Relaxed point defects in K3Pd8Hg (R3m)

Each is one defect in a periodic cell, named by the atoms that it adds and removes. Nearby atoms may have rearranged, and its site needn't be the most stable one. Unless it was free, the lattice is the bulk crystal's, which may come from another functional.

One interstitial H atom (HHgK3Pd8), relaxed in r2SCAN with the lattice free:
13
Lattice="2.8094 4.866 0 2.8094 -4.866 0 0 12.976 -8.9353" pbc="T T T"
Hg 2.813 14.57 -8.906
Pd 1.429 10.527 -6.715
Pd 4.196 10.527 -6.715
Pd 2.813 12.923 -6.715
K 2.813 8.082 -5.26
Pd 2.813 11.326 -4.471
K 2.813 4.838 -3.808
H 2.813 8.082 -2.789
Pd 2.813 0.011 -2.218
Pd 1.442 2.385 -2.218
Pd 4.183 2.385 -2.218
Pd 2.813 -1.65 -0.032
K 2.813 4.838 -0.05
